Relaxed crystal structures

Na4SeO5 (P-1), relaxed in r2SCAN:
{"group": "P-1", "cell": {"a": 5.561, "b": 9.82, "c": 9.828, "alpha": 113.35, "beta": 96.34, "gamma": 95.92}, "sites": [["Na", "1a", 0, 0, 0], ["Na", "1h", 0.5, 0.5, 0.5], ["Na", "2i", 0.0015, 0.3982, 0.6009], ["Na", "2i", 0.0064, 0.8083, 0.2002], ["Na", "2i", 0.2372, 0.5497, 0.9358], ["Na", "2i", 0.2482, 0.9422, 0.5432], ["Na", "2i", 0.2687, 0.3581, 0.1544], ["Na", "2i", 0.2791, 0.1643, 0.3622], ["Na", "2i", 0.4949, 0.9009, 0.0956], ["Se", "2i", 0.2139, 0.7797, 0.755], ["Se", "2i", 0.484, 0.2952, 0.7335], ["O", "2i", 0.0523, 0.3511, 0.3422], ["O", "2i", 0.1186, 0.9464, 0.7719], ["O", "2i", 0.1355, 0.7738, 0.9263], ["O", "2i", 0.208, 0.6088, 0.1907], ["O", "2i", 0.2097, 0.1906, 0.6035], ["O", "2i", 0.3257, 0.7288, 0.5839], ["O", "2i", 0.3825, 0.318, 0.8982], ["O", "2i", 0.4001, 0.8773, 0.3167], ["O", "2i", 0.412, 0.4539, 0.7081], ["O", "2i", 0.4773, 0.157, 0.1521]]}
